Relaxed structures: Fm-3m RbCl(100) on Fm-3m BaS(100)

1 cell of RbCl(100) on 1 of BaS(100), with [01-1] along [011]; the film is strained by −2.5% and −2.5% in the plane and +0.6% along its normal. The learned potential PET-MAD placed the film on the substrate, for up to three pairs of terminations. DFT then relaxed up to 6 Å on each side of the interface, with the rest of the substrate held and the rest of the film rigid, and the same atoms of each slab alone.

The interface (6 Ba, 6 Cl, 6 Rb and 6 S atoms), relaxed in r2SCAN+rVV10:
24
Lattice="4.517 0 0 0 4.517 0 0 0 50.4" pbc="T T F"
S 0.002 0.002 7.364
Ba 2.262 2.259 7.358
Ba 0.004 0.004 10.498
S 2.26 2.264 10.49
S 0 0 13.707
Ba 2.259 2.259 13.707
Ba 0 0 16.901
S 2.259 2.259 16.901
Ba 2.255 2.256 20.104
S 4.513 4.515 20.107
S 2.25 2.254 23.268
Ba 4.509 4.513 23.282
Cl 4.497 4.51 26.526
Rb 2.238 2.252 26.574
Cl 2.208 2.232 29.866
Rb 4.467 4.491 29.855
Rb 2.193 2.218 33.149
Cl 4.452 4.477 33.149
Cl 2.193 2.218 36.447
Rb 4.452 4.477 36.447
Rb 2.201 2.226 39.746
Cl 4.458 4.485 39.756
Cl 2.19 2.223 43.021
Rb 4.449 4.481 43.023

The strained slab of Fm-3m RbCl(100) alone (6 Cl and 6 Rb atoms), relaxed in r2SCAN+rVV10:
12
Lattice="4.517 0 0 0 4.517 0 0 0 30.24" pbc="T T F"
Rb 2.187 2.213 6.901
Cl 4.446 4.47 6.892
Cl 2.171 2.2 10.164
Rb 4.435 4.464 10.175
Rb 2.179 2.207 13.475
Cl 4.437 4.465 13.475
Cl 2.179 2.207 16.773
Rb 4.437 4.465 16.773
Rb 2.186 2.214 20.072
Cl 4.443 4.474 20.082
Cl 2.175 2.212 23.347
Rb 4.435 4.469 23.349
